Relaxed structures from a DFT study of interstitial Na at the coherent twin boundary on (111) in InP (F-43m); a rotation twin

They can include metastable forms, forms that only their symmetry keeps from distorting, and reference structures, such as a clean host or a free molecule. Many lattices were held, and may come from another functional. Learned potentials proposed many of the starting structures, and made any amorphous part.

A periodic cell with the fault and a point defect at one site (120 In, 1 Na and 120 P atoms, charge +1), relaxed in r2SCAN:
241
Lattice="12.6145 -7.283 0 0 14.566 0 0 0 34.3467" pbc="T T T"
P 8.397 0.006 2.545
P 8.432 7.289 2.545
P 2.107 10.9 2.545
P 10.523 -3.651 2.563
P 6.312 -3.645 2.559
P 0.004 0.004 2.563
P 4.211 0.004 2.563
P 2.107 3.638 2.566
P 6.305 3.632 2.563
P 10.516 3.637 2.56
P 0.012 7.276 2.563
P 4.202 7.276 2.563
In 8.415 -4.855 3.411
In 6.308 -1.22 3.411
In 10.503 -1.21 3.359
In 0.012 2.428 3.432
In 4.202 2.428 3.432
In 8.414 2.428 3.411
In 2.108 6.057 3.431
In 6.327 6.073 3.358
In 10.522 6.063 3.41
In 0 9.704 3.411
In 4.214 9.704 3.411
In 2.108 13.331 3.358
P 10.418 -1.161 5.942
P 6.418 6.123 5.941
P 2.109 13.228 5.941
P 8.435 -4.848 5.991
P 6.294 -1.208 5.991
P 0.037 2.439 6.026
P 4.181 2.441 6.027
P 8.397 2.434 5.991
P 2.11 6.03 6.026
P 10.539 6.075 5.99
P 0.005 9.683 5.99
P 4.212 9.683 5.991
In 12.466 -2.343 6.791
In 2.109 1.025 6.79
In 4.37 4.943 6.79
In 10.533 -6.066 6.863
In 8.377 -2.432 6.866
In 6.299 1.218 6.863
In 10.499 1.242 6.866
In 8.457 4.849 6.867
In 12.601 4.817 6.867
In 2.109 8.476 6.863
In 6.334 8.526 6.866
In 4.232 12.099 6.866
Na 2.117 3.631 8.091
P 4.215 -2.433 9.444
P 8.414 -2.437 9.443
P 12.604 -2.424 9.43
P 2.109 1.186 9.43
P 6.33 1.198 9.443
P 10.521 1.211 9.443
P 8.417 4.845 9.444
P 4.23 4.861 9.43
P 2.108 8.511 9.442
P 6.31 8.494 9.444
P 10.501 8.482 9.443
P 0.001 12.134 9.444
In 12.581 -4.885 10.332
In 6.316 -1.225 10.316
In 10.495 -1.207 10.321
In 4.251 2.399 10.333
In 8.421 2.421 10.316
In 2.108 6.109 10.332
In 6.338 6.077 10.322
In 10.514 6.059 10.316
In 0.002 9.71 10.316
In 4.213 9.71 10.316
In 8.409 9.705 10.315
In 2.108 13.318 10.322
P 6.313 -1.221 12.882
P 10.518 -1.22 12.884
P 0.004 2.422 12.889
P 4.21 2.422 12.889
P 8.417 2.421 12.883
P 2.107 6.064 12.888
P 6.311 6.063 12.885
P 10.515 6.063 12.883
P 0.004 9.708 12.882
P 4.21 9.707 12.882
P 8.412 9.704 12.882
P 2.107 13.348 12.885
In 10.51 -3.647 13.748
In 4.212 -0.011 13.749
In 8.413 -0.005 13.748
In 2.106 3.636 13.747
In 6.318 3.636 13.749
In 10.516 3.636 13.749
In 0.001 7.283 13.748
In 4.212 7.283 13.748
In 8.415 7.278 13.748
In 2.107 10.918 13.748
In 6.311 10.919 13.749
In 0.001 14.555 13.749
P 10.515 -3.647 16.315
P 4.207 -0.005 16.315
P 8.413 -0.006 16.315
P 2.105 3.637 16.314
P 6.31 3.636 16.316
P 10.514 3.637 16.317
P 0.003 7.278 16.315
P 4.207 7.278 16.315
P 8.411 7.278 16.316
P 2.105 10.921 16.315
P 6.31 10.92 16.316
P 0.002 14.561 16.316
In 8.412 -2.433 17.177
In 2.105 1.209 17.176
In 6.311 1.208 17.176
In 10.514 1.209 17.177
In 0.002 4.851 17.176
In 4.207 4.851 17.176
In 8.412 4.85 17.178
In 2.104 8.493 17.176
In 6.309 8.492 17.177
In 10.513 8.491 17.177
In 0.002 12.133 17.178
In 4.207 12.133 17.178
P 8.411 -2.432 19.747
P 2.103 1.21 19.746
P 6.308 1.21 19.746
P 10.513 1.21 19.747
P 0.001 4.851 19.746
P 4.205 4.851 19.746
P 8.41 4.851 19.747
P 2.103 8.493 19.746
P 6.308 8.493 19.747
P 10.513 8.493 19.746
P 0.001 12.135 19.747
P 4.206 12.135 19.747
In 6.308 -1.218 20.605
In 10.513 -1.218 20.605
In 0 2.424 20.605
In 4.206 2.423 20.604
In 8.41 2.423 20.605
In 2.103 6.065 20.604
In 6.308 6.065 20.605
In 10.513 6.065 20.605
In 0.001 9.707 20.605
In 4.205 9.707 20.605
In 8.41 9.706 20.605
In 2.103 13.348 20.605
P 6.307 -1.217 23.176
P 10.512 -1.218 23.176
P -0.001 2.424 23.176
P 4.205 2.424 23.175
P 8.409 2.424 23.176
P 2.102 6.066 23.175
P 6.306 6.065 23.176
P 10.511 6.066 23.176
P 0 9.707 23.176
P 4.204 9.707 23.176
P 8.409 9.707 23.176
P 2.102 13.349 23.176
In 10.511 -3.645 24.037
In 4.204 -0.004 24.037
In 8.409 -0.004 24.037
In 2.102 3.637 24.034
In 6.307 3.638 24.037
In 10.511 3.638 24.036
In -0.001 7.279 24.037
In 4.204 7.279 24.037
In 8.409 7.279 24.037
In 2.102 10.921 24.037
In 6.307 10.921 24.036
In -0.001 14.562 24.037
P 10.511 -3.646 26.617
P 4.204 -0.004 26.617
P 8.409 -0.004 26.617
P 2.102 3.637 26.614
P 6.307 3.637 26.617
P 10.512 3.637 26.616
P -0.001 7.279 26.617
P 4.204 7.279 26.617
P 8.409 7.279 26.617
P 2.102 10.921 26.617
P 6.307 10.92 26.616
P -0.001 14.562 26.617
In 6.307 -1.219 27.469
In 10.512 -1.218 27.47
In 0.001 2.424 27.467
In 4.204 2.424 27.467
In 8.41 2.424 27.469
In 2.102 6.064 27.467
In 6.307 6.065 27.47
In 10.511 6.065 27.469
In -0.001 9.707 27.469
In 4.205 9.707 27.469
In 8.409 9.707 27.469
In 2.102 13.348 27.47
P 6.309 -1.218 30.045
P 10.513 -1.217 30.046
P 0.002 2.426 30.043
P 4.203 2.426 30.043
P 8.411 2.424 30.045
P 2.103 6.064 30.043
P 6.307 6.066 30.046
P 10.511 6.065 30.045
P 0 9.709 30.045
P 4.205 9.709 30.045
P 8.408 9.707 30.045
P 2.103 13.349 30.046
In 10.514 -6.071 30.889
In 4.206 -2.429 30.898
In 8.411 -2.432 30.897
In 2.103 1.211 30.896
In 6.306 1.212 30.889
In 10.514 1.211 30.897
In 0.001 4.852 30.896
In 4.205 4.852 30.896
In 8.409 4.851 30.897
In 2.103 8.492 30.889
In 6.306 8.494 30.897
In 0 12.137 30.897
P 10.519 -6.07 33.467
P 4.208 -2.428 33.478
P 8.415 -2.433 33.477
P 2.105 1.212 33.476
P 6.306 1.213 33.467
P 10.517 1.21 33.477
P 0.004 4.852 33.476
P 4.206 4.851 33.476
P 8.41 4.85 33.478
P 2.106 8.489 33.467
P 6.308 8.493 33.477
P 0.002 12.138 33.478
In 6.311 -3.644 34.324
In 10.519 -3.648 34.326
In 0.003 0.001 34.326
In 4.209 0.002 34.326
In 8.408 0 34.313
In 2.105 3.639 34.328
In 6.307 3.636 34.326
In 10.515 3.638 34.324
In 0.007 7.279 34.326
In 4.204 7.278 34.326
In 8.419 7.283 34.313
In 2.106 10.915 34.312

A periodic cell with the fault and a point defect at one site (120 In, 1 Na and 120 P atoms, charge +1), relaxed in r2SCAN:
241
Lattice="12.6145 -7.283 0 0 14.566 0 0 0 34.3467" pbc="T T T"
In 10.496 -3.647 0.008
In 8.453 -0.029 0.022
In 12.608 0.009 0.008
In 10.517 3.635 0.008
In 4.201 7.339 0.023
In 8.407 7.291 0.008
In 12.558 7.25 0.025
In 2.089 10.915 0.009
In 6.312 10.915 0.009
In 4.197 -0.085 0.058
In 2.024 3.68 0.06
In 6.372 3.681 0.057
P 10.504 -3.641 2.576
P 4.2 -0.009 2.607
P 8.407 -0.001 2.585
P 12.607 0.001 2.576
P 2.091 3.645 2.608
P 6.309 3.645 2.606
P 10.51 3.642 2.576
P 4.201 7.285 2.586
P 8.408 7.285 2.576
P 12.608 7.281 2.587
P 2.097 10.92 2.577
P 6.303 10.921 2.577
In 10.511 -1.216 3.447
In 4.201 2.427 3.446
In 12.61 2.427 3.444
In 10.504 6.066 3.448
In 4.201 9.714 3.448
In 8.405 9.711 3.444
In 12.596 -4.858 3.452
In 6.312 -1.224 3.452
In 8.419 2.425 3.452
In 2.093 6.082 3.452
In 6.308 6.082 3.452
In 2.089 13.34 3.453
P 8.405 -4.853 6.01
P 12.608 -4.854 6.016
P 6.305 -1.213 6.015
P 10.508 -1.212 6.012
P 4.201 2.43 6.011
P 8.408 2.429 6.016
P 12.61 2.43 6.011
P 2.098 6.074 6.016
P 6.303 6.074 6.016
P 10.507 6.071 6.013
P 4.201 9.714 6.013
P 2.096 13.353 6.016
In 4.201 -2.426 6.878
In 8.408 -2.427 6.88
In 12.61 -2.425 6.878
In 2.098 1.216 6.877
In 6.304 1.216 6.877
In 10.511 1.215 6.88
In 4.201 4.859 6.877
In 8.406 4.858 6.879
In 12.608 4.855 6.88
In 2.099 8.502 6.88
In 6.304 8.502 6.879
In 10.505 8.498 6.879
P 10.507 -6.065 9.453
P 4.2 -2.423 9.452
P 8.406 -2.424 9.454
P 12.61 -2.423 9.453
P 2.098 1.218 9.451
P 6.302 1.218 9.451
P 10.508 1.218 9.453
P 4.2 4.859 9.451
P 8.405 4.859 9.453
P 12.609 4.859 9.454
P 2.098 8.502 9.454
P 6.303 8.502 9.453
In 8.405 -4.851 10.31
In 12.61 -4.851 10.308
In 2.098 -1.209 10.308
In 6.303 -1.209 10.308
In 10.508 -1.21 10.31
In 4.2 2.432 10.309
In 8.405 2.432 10.308
In 12.61 2.432 10.31
In 2.098 6.073 10.309
In 6.302 6.074 10.308
In 10.507 6.073 10.31
In 4.2 9.715 10.31
P 8.409 -4.85 12.88
P 2.102 -1.209 12.879
P 6.307 -1.209 12.878
P 10.511 -1.209 12.88
P 0 2.433 12.879
P 4.204 2.432 12.879
P 8.408 2.432 12.879
P 2.101 6.074 12.879
P 6.306 6.074 12.879
P 10.511 6.074 12.879
P 0 9.716 12.88
P 4.204 9.715 12.879
In 6.306 -3.636 13.734
In 10.512 -3.637 13.734
In -0.001 0.005 13.734
In 4.204 0.004 13.734
In 8.409 0.005 13.734
In 2.102 3.646 13.734
In 6.306 3.646 13.734
In 10.511 3.646 13.734
In -0.001 7.288 13.734
In 4.204 7.287 13.734
In 8.409 7.287 13.734
In 2.102 10.929 13.734
P 6.312 -3.638 16.307
P 10.516 -3.638 16.307
P 0.005 0.004 16.307
P 4.209 0.003 16.307
P 8.413 0.004 16.307
P 2.107 3.645 16.307
P 6.312 3.645 16.307
P 10.516 3.645 16.307
P 0.005 7.286 16.307
P 4.209 7.286 16.307
P 8.414 7.286 16.307
P 2.106 10.928 16.307
In 10.516 -6.067 17.159
In 4.209 -2.425 17.16
In 8.414 -2.424 17.159
In 2.107 1.217 17.161
In 6.311 1.217 17.161
In 10.516 1.216 17.159
In 0.004 4.858 17.16
In 4.209 4.858 17.161
In 8.414 4.859 17.16
In 2.107 8.5 17.159
In 6.311 8.5 17.159
In 0.004 12.141 17.159
P 10.517 -6.068 19.735
P 4.21 -2.426 19.736
P 8.415 -2.426 19.735
P 2.108 1.216 19.737
P 6.313 1.215 19.737
P 10.517 1.215 19.734
P 0.006 4.856 19.736
P 4.21 4.856 19.737
P 8.415 4.857 19.736
P 2.108 8.498 19.735
P 6.313 8.498 19.735
P 0.005 12.139 19.734
In 8.415 -4.854 20.584
In 2.107 -1.213 20.585
In 6.313 -1.213 20.586
In 10.517 -1.212 20.585
In 0.005 2.429 20.586
In 4.21 2.429 20.588
In 8.416 2.429 20.585
In 2.108 6.071 20.585
In 6.313 6.071 20.586
In 10.518 6.071 20.584
In 0.005 9.712 20.584
In 4.21 9.712 20.584
P 8.414 -4.857 23.161
P 2.106 -1.217 23.162
P 6.314 -1.217 23.163
P 10.516 -1.215 23.162
P 0.002 2.426 23.164
P 4.209 2.427 23.167
P 8.417 2.425 23.163
P 2.107 6.07 23.163
P 6.313 6.07 23.164
P 10.517 6.068 23.162
P 0.005 9.709 23.161
P 4.21 9.709 23.161
In 6.312 -3.646 24.015
In 10.514 -3.642 24.015
In 0.004 -0.002 24.016
In 4.209 -0.005 24.011
In 8.415 -0.002 24.017
In 2.103 3.642 24.012
In 6.315 3.641 24.012
In 10.519 3.641 24.015
In 0.002 7.282 24.015
In 4.209 7.283 24.016
In 8.416 7.282 24.015
In 2.107 10.921 24.014
P 10.508 -3.641 26.601
P 4.207 -0.014 26.6
P 8.414 -0.004 26.604
P 12.611 0 26.601
P 2.095 3.644 26.601
P 6.318 3.643 26.602
P 10.519 3.641 26.601
P 4.207 7.282 26.604
P 8.417 7.283 26.601
P 2.105 10.915 26.6
P 6.309 10.916 26.601
P 0 14.561 26.604
In 12.607 -4.859 27.442
In 6.314 -1.224 27.443
In 4.206 2.424 27.394
In 8.421 2.424 27.443
In 2.1 6.075 27.442
In 6.314 6.074 27.442
In 2.1 13.341 27.442
In 10.515 -1.217 27.456
In 10.513 6.065 27.457
In 0.002 9.708 27.456
In 4.207 9.709 27.456
In 8.411 9.708 27.456
P 12.582 -4.849 30.024
P 6.312 -1.247 30.025
P 10.512 -1.217 30.037
P 4.2 2.424 29.99
P 8.436 2.434 30.025
P 12.612 2.425 30.036
P 2.078 6.088 30.024
P 6.328 6.087 30.024
P 10.509 6.065 30.037
P 4.203 9.71 30.037
P 8.408 9.708 30.036
P 2.094 13.317 30.024
In 2.025 1.167 30.84
In 6.374 1.17 30.842
In 4.202 4.936 30.841
In 8.422 -2.439 30.9
In 12.61 -2.429 30.899
In 10.523 1.205 30.899
In 12.599 4.843 30.901
In 8.41 4.854 30.899
In 2.1 8.51 30.899
In 6.306 8.51 30.9
In 10.496 8.486 30.9
In 4.203 12.132 30.9
Na 4.189 2.425 32.622
P 8.403 -2.436 33.476
P 12.581 -2.413 33.475
P 2.051 1.185 33.497
P 6.341 1.188 33.496
P 10.512 1.217 33.476
P 12.612 4.845 33.477
P 4.198 4.902 33.496
P 8.433 4.869 33.475
P 2.091 8.496 33.476
P 6.31 8.496 33.476
P 10.502 8.5 33.476
P 4.2 12.103 33.476

A periodic cell with the fault and a point defect at one site (120 In, 1 Na and 120 P atoms, charge +1), relaxed in r2SCAN:
241
Lattice="12.6145 -7.283 0 0 14.566 0 0 0 34.3467" pbc="T T T"
P 6.307 -3.641 2.562
P 10.511 -3.642 2.562
P 4.204 -0.001 2.563
P 8.407 -0.002 2.562
P 2.1 3.642 2.563
P 6.304 3.641 2.562
P 10.508 3.643 2.562
P 0 7.283 2.562
P 4.2 7.283 2.562
P 8.408 7.281 2.562
P 12.611 7.282 2.563
P 2.1 10.925 2.562
In 12.613 -4.856 3.412
In 2.1 -1.214 3.411
In 6.305 -1.214 3.416
In 10.512 -1.214 3.41
In 4.202 2.427 3.411
In 8.407 2.425 3.41
In 12.611 2.429 3.41
In 2.1 6.069 3.416
In 6.303 6.069 3.41
In 10.51 6.069 3.417
In 4.204 9.712 3.41
In 8.408 9.709 3.41
P 2.1 -1.208 5.99
P 6.306 -1.21 5.996
P 10.513 -1.209 5.988
P -0.001 2.431 5.991
P 4.2 2.431 5.99
P 8.406 2.427 5.988
P 12.608 2.435 5.988
P 2.1 6.075 5.996
P 6.3 6.074 5.988
P 10.508 6.072 5.997
P 4.205 9.718 5.987
P 8.408 9.71 5.988
In 10.512 -6.063 6.846
In 4.2 -2.422 6.844
In 8.414 -2.428 6.833
In 12.612 -2.426 6.844
In 2.1 1.218 6.846
In 6.302 1.22 6.845
In 10.51 1.218 6.844
In 4.202 4.856 6.844
In 8.4 4.855 6.834
In 2.1 8.509 6.833
In 6.305 8.501 6.844
In 0 12.144 6.845
P 10.515 -6.058 9.436
P 4.197 -2.418 9.434
P 8.428 -2.432 9.419
P 12.611 -2.426 9.434
P 2.101 1.221 9.435
P 6.301 1.225 9.435
P 10.51 1.221 9.432
P 4.204 4.857 9.435
P 8.389 4.852 9.42
P 2.1 8.528 9.418
P 6.306 8.504 9.432
P 0.004 12.148 9.435
In 6.321 -1.216 10.226
In 2.1 6.095 10.225
In 10.495 6.067 10.228
In 8.408 -4.854 10.284
In 2.101 -1.2 10.296
In 10.515 -1.203 10.284
In 0.005 2.432 10.296
In 4.197 2.432 10.295
In 8.408 2.429 10.284
In 12.608 2.438 10.284
In 6.3 6.08 10.284
In 4.208 9.721 10.283
P 6.434 -1.277 12.81
P 10.392 6.008 12.812
P 2.104 6.225 12.809
P 8.433 -4.862 12.864
P 2.106 -1.176 12.886
P 10.538 -1.216 12.863
P 0.028 2.424 12.887
P 4.183 2.424 12.885
P 8.39 2.421 12.864
P 6.285 6.067 12.864
P -0.001 9.746 12.863
P 4.209 9.746 12.863
In 10.527 -3.64 13.737
In 4.395 -0.099 13.653
In 8.461 0.009 13.744
In 12.59 0.052 13.744
In 6.297 3.643 13.737
In 10.49 3.607 13.744
In 2.105 3.871 13.653
In 12.432 7.186 13.654
In 4.233 7.335 13.744
In 8.362 7.293 13.745
In 2.104 10.949 13.737
In 6.332 10.889 13.744
Na 2.112 1.234 14.597
P 6.31 -3.634 16.312
P 10.516 -3.638 16.308
P 0.026 0.018 16.289
P 4.188 0.018 16.289
P 8.411 0.004 16.312
P 2.106 3.627 16.29
P 6.31 3.646 16.307
P 10.516 3.649 16.312
P 0.004 7.287 16.312
P 4.207 7.288 16.312
P 8.415 7.287 16.313
P 2.106 10.93 16.307
In 10.521 -6.064 17.168
In 4.204 -2.419 17.168
In 8.415 -2.425 17.175
In 6.306 1.22 17.168
In 10.515 1.219 17.181
In 0.004 4.856 17.169
In 4.208 4.856 17.169
In 8.411 4.859 17.176
In 2.105 8.504 17.175
In 6.311 8.502 17.181
In 0.007 12.148 17.167
In 2.106 1.221 17.403
P 4.212 -2.428 19.739
P 8.414 -2.43 19.744
P 6.313 1.208 19.739
P 10.516 1.212 19.748
P 0.006 4.857 19.74
P 4.207 4.857 19.74
P 8.413 4.853 19.744
P 2.106 8.496 19.744
P 6.311 8.495 19.748
P 10.514 8.491 19.74
P 0 12.137 19.739
P 2.107 1.213 19.901
In 8.413 -4.857 20.607
In 12.576 -4.833 20.644
In 6.313 -1.217 20.612
In 10.514 -1.215 20.608
In 8.414 2.426 20.608
In 4.251 2.45 20.644
In 2.106 6.07 20.612
In 6.312 6.068 20.608
In 10.513 6.066 20.612
In 0.004 9.708 20.607
In 4.208 9.708 20.607
In 2.106 13.302 20.644
P 12.611 -4.857 23.204
P 6.313 -1.221 23.179
P 10.516 -1.221 23.176
P 4.217 2.426 23.204
P 8.414 2.421 23.177
P 2.107 6.064 23.179
P 6.312 6.062 23.177
P 10.515 6.062 23.179
P 0.005 9.705 23.176
P 4.209 9.705 23.176
P 8.415 9.704 23.176
P 2.107 13.337 23.203
In 8.415 -0.005 24.044
In 10.517 3.633 24.044
In 0.002 7.277 24.043
In 4.211 7.277 24.044
In 8.412 7.278 24.044
In 6.311 10.916 24.043
In 10.507 -3.642 24.058
In 4.214 -0.009 24.051
In 2.107 3.641 24.051
In 6.321 3.641 24.058
In 2.107 10.907 24.057
In -0.001 14.556 24.052
P 10.513 -3.648 26.631
P 4.21 -0.008 26.626
P 8.413 -0.008 26.62
P 2.107 3.634 26.626
P 6.315 3.635 26.631
P 10.517 3.632 26.62
P 0.004 7.275 26.619
P 4.209 7.274 26.62
P 8.414 7.275 26.62
P 2.107 10.913 26.63
P 6.311 10.916 26.619
P 0.003 14.557 26.626
In 6.313 -1.223 27.479
In 10.516 -1.219 27.481
In 0.003 2.42 27.48
In 4.21 2.42 27.48
In 8.417 2.418 27.481
In 2.106 6.063 27.479
In 6.312 6.064 27.481
In 10.515 6.06 27.479
In 0.002 9.7 27.481
In 4.211 9.7 27.481
In 8.411 9.702 27.481
In 2.107 13.343 27.48
P 6.311 -1.222 30.05
P 2.105 6.063 30.05
P 10.515 -1.22 30.052
P 0.003 2.42 30.051
P 4.208 2.42 30.051
P 8.414 2.42 30.052
P 6.31 6.063 30.052
P 10.514 6.061 30.05
P 0.002 9.703 30.052
P 4.209 9.703 30.052
P 8.412 9.703 30.052
P 2.105 13.345 30.051
In 8.413 -2.435 30.905
In 2.105 1.207 30.907
In 6.31 1.206 30.905
In 10.515 1.207 30.909
In 0.003 4.848 30.905
In 4.207 4.849 30.905
In 8.412 4.848 30.905
In 2.106 8.49 30.905
In 6.31 8.49 30.909
In 10.515 8.489 30.905
In 0.003 12.131 30.905
In 4.208 12.131 30.905
P 8.411 -2.432 33.479
P 2.103 1.209 33.481
P 6.307 1.209 33.479
P 10.512 1.209 33.483
P 0 4.851 33.479
P 4.205 4.851 33.479
P 8.409 4.851 33.479
P 2.103 8.493 33.479
P 6.307 8.492 33.482
P 10.512 8.492 33.479
P 0 12.134 33.48
P 4.205 12.134 33.479
In 10.513 -3.646 34.332
In 4.205 -0.005 34.333
In 8.409 -0.005 34.333
In 2.102 3.637 34.333
In 6.307 3.637 34.332
In 10.512 3.638 34.333
In 0.001 7.279 34.332
In 4.204 7.279 34.332
In 8.41 7.278 34.333
In 2.103 10.921 34.332
In 6.308 10.921 34.332
In 0 14.561 34.332

A periodic cell with the fault and a point defect at one site (120 In, 1 Na and 120 P atoms, charge +1), relaxed in r2SCAN:
241
Lattice="12.6145 -7.283 0 0 14.566 0 0 0 34.3467" pbc="T T T"
P 10.496 -3.627 2.546
P 10.53 3.656 2.546
P 4.206 7.269 2.546
P 6.309 -3.629 2.564
P 0.008 -0.001 2.563
P 4.206 0.004 2.566
P 8.404 0 2.564
P 2.111 3.643 2.564
P 6.301 3.643 2.564
P 0.001 7.288 2.56
P 8.411 7.287 2.56
P 2.102 10.938 2.564
In 8.406 -4.853 3.411
In 12.601 -4.842 3.36
In 2.111 -1.204 3.433
In 6.302 -1.205 3.433
In 10.513 -1.204 3.411
In 4.206 2.423 3.431
In 8.425 2.44 3.362
In 2.1 6.071 3.411
In 6.312 6.072 3.411
In 10.514 6.079 3.411
In 0.005 9.713 3.411
In 4.206 9.7 3.362
P 12.513 -4.79 5.942
P 8.51 2.491 5.944
P 4.206 9.603 5.944
P 8.391 -4.84 5.991
P 2.134 -1.189 6.028
P 6.28 -1.191 6.028
P 10.495 -1.195 5.991
P 4.206 2.399 6.027
P 2.104 6.052 5.991
P 6.31 6.053 5.991
P 10.533 6.086 5.991
P 0.022 9.726 5.991
In 1.946 1.313 6.792
In 6.463 1.307 6.794
In 4.207 11.968 6.794
In 8.398 -2.414 6.863
In 12.597 -2.387 6.866
In 10.553 1.22 6.867
In 4.207 4.844 6.863
In 8.431 4.895 6.866
In 2.085 8.469 6.867
In 6.328 8.47 6.867
In 10.475 8.502 6.867
In 0.017 12.152 6.863
Na 4.193 0.013 8.119
P 10.512 -6.068 9.444
P 8.429 -2.432 9.443
P 2.081 1.233 9.434
P 6.328 1.23 9.433
P 10.515 1.216 9.444
P 0.004 4.866 9.444
P 4.207 4.881 9.442
P 8.408 4.865 9.444
P 12.599 4.85 9.443
P 2.1 8.503 9.444
P 6.313 8.504 9.444
P 4.205 12.124 9.434
In 8.414 -4.855 10.316
In 12.587 -4.833 10.325
In 6.349 -1.232 10.334
In 10.519 -1.208 10.317
In 8.436 2.448 10.323
In 4.205 2.48 10.335
In 2.101 6.08 10.316
In 6.312 6.08 10.316
In 10.508 6.074 10.317
In -0.001 9.71 10.317
In 4.206 9.688 10.323
In 2.061 13.336 10.336
P 8.412 -4.851 12.883
P 2.102 -1.208 12.891
P 6.31 -1.209 12.89
P 10.515 -1.209 12.883
P 0.001 2.434 12.887
P 4.206 2.435 12.891
P 8.41 2.434 12.885
P 2.103 6.078 12.883
P 6.309 6.078 12.883
P 10.511 6.074 12.883
P -0.001 9.715 12.883
P 4.206 9.718 12.886
In 6.312 -3.641 13.75
In 10.511 -3.635 13.75
In 4.206 0.006 13.748
In 8.417 0.006 13.749
In 10.514 3.648 13.749
In 2.1 3.654 13.749
In 6.311 3.653 13.75
In 4.206 7.288 13.749
In 8.41 7.289 13.75
In 2.1 10.925 13.749
In 12.608 -7.277 13.75
In 0.001 7.289 13.75
P 6.307 -3.635 16.317
P 10.513 -3.636 16.317
P 0 0.006 16.317
P 4.205 0.006 16.315
P 8.41 0.006 16.316
P 2.102 3.648 16.316
P 6.307 3.648 16.316
P 10.511 3.647 16.316
P 0 7.289 16.317
P 4.205 7.29 16.316
P 8.409 7.289 16.317
P 2.102 10.931 16.316
In 10.511 -6.063 17.179
In 4.205 -2.422 17.177
In 8.41 -2.422 17.178
In 2.102 1.22 17.177
In 6.307 1.22 17.177
In 10.512 1.22 17.178
In 0 4.862 17.179
In 4.205 4.862 17.177
In 8.409 4.862 17.178
In 12.613 4.861 17.177
In 2.102 8.503 17.178
In 6.307 8.502 17.178
P 10.51 -6.064 19.748
P 4.203 -2.422 19.747
P 8.408 -2.422 19.747
P 12.613 -2.422 19.748
P 2.101 1.219 19.746
P 6.305 1.219 19.746
P 10.51 1.219 19.748
P 4.203 4.861 19.746
P 8.407 4.86 19.747
P 12.612 4.861 19.747
P 2.1 8.503 19.747
P 6.305 8.503 19.748
In 12.613 -4.85 20.606
In 8.408 -4.85 20.606
In 2.1 -1.209 20.605
In 6.305 -1.209 20.605
In 10.51 -1.209 20.606
In 4.203 2.433 20.605
In 8.407 2.433 20.606
In 12.612 2.433 20.606
In 2.101 6.075 20.606
In 6.305 6.075 20.606
In 10.51 6.074 20.606
In 4.203 9.716 20.606
P 12.613 -4.85 23.177
P 8.408 -4.85 23.177
P 2.1 -1.209 23.176
P 6.306 -1.209 23.176
P 10.51 -1.209 23.177
P 4.203 2.433 23.176
P 8.408 2.433 23.177
P 12.613 2.433 23.177
P 2.101 6.075 23.177
P 6.305 6.074 23.177
P 10.51 6.074 23.177
P 4.203 9.716 23.177
In 12.613 -7.278 24.037
In 6.306 -3.636 24.037
In 10.511 -3.636 24.037
In 4.203 0.005 24.035
In 8.408 0.005 24.037
In 12.613 0.005 24.036
In 2.101 3.647 24.037
In 6.306 3.647 24.037
In 10.51 3.646 24.037
In 4.203 7.289 24.037
In 8.408 7.288 24.036
In 2.101 10.93 24.037
P 6.307 -3.636 26.618
P 10.512 -3.636 26.618
P -0.001 0.005 26.618
P 4.204 0.006 26.615
P 8.41 0.005 26.618
P 2.102 3.647 26.618
P 6.307 3.647 26.618
P 10.511 3.647 26.618
P 0 7.288 26.617
P 4.205 7.289 26.618
P 8.409 7.288 26.617
P 2.102 10.929 26.618
In 8.41 -4.851 27.469
In 2.103 -1.208 27.468
In 6.306 -1.208 27.467
In 10.513 -1.208 27.47
In 0 2.433 27.47
In 4.205 2.432 27.468
In 8.409 2.433 27.47
In 2.102 6.075 27.47
In 6.307 6.075 27.47
In 10.511 6.074 27.47
In -0.001 9.716 27.469
In 4.205 9.716 27.47
P 8.411 -4.852 30.046
P 2.104 -1.208 30.043
P 6.305 -1.208 30.043
P 10.513 -1.21 30.046
P 0 2.432 30.047
P 4.205 2.43 30.043
P 8.409 2.432 30.047
P 12.613 2.431 30.046
P 2.102 6.075 30.046
P 6.307 6.075 30.046
P 10.51 6.073 30.046
P 4.205 9.716 30.047
In 10.513 -6.066 30.898
In 4.205 -2.423 30.897
In 8.408 -2.422 30.89
In 2.103 1.218 30.897
In 6.307 1.218 30.897
In 10.511 1.217 30.898
In 0.002 4.86 30.898
In 4.205 4.858 30.89
In 8.408 4.86 30.898
In 2.102 8.503 30.898
In 6.308 8.503 30.898
In 0.001 12.144 30.89
P 10.515 -6.066 33.478
P 4.205 -2.422 33.477
P 8.406 -2.421 33.468
P 2.104 1.218 33.477
P 6.306 1.218 33.477
P 10.51 1.217 33.478
P 0.003 4.859 33.478
P 4.205 4.856 33.468
P 8.407 4.859 33.478
P 2.102 8.504 33.478
P 6.308 8.504 33.478
P 0.004 12.145 33.468
In 6.308 -3.632 34.327
In 10.507 -3.634 34.313
In 0.004 0.002 34.326
In 4.205 0.004 34.329
In 8.407 0.002 34.327
In 2.107 3.644 34.327
In 6.303 3.645 34.327
In 10.517 3.649 34.314
In 0 7.288 34.325
In 4.205 7.282 34.314
In 8.41 7.288 34.325
In 2.102 10.934 34.327
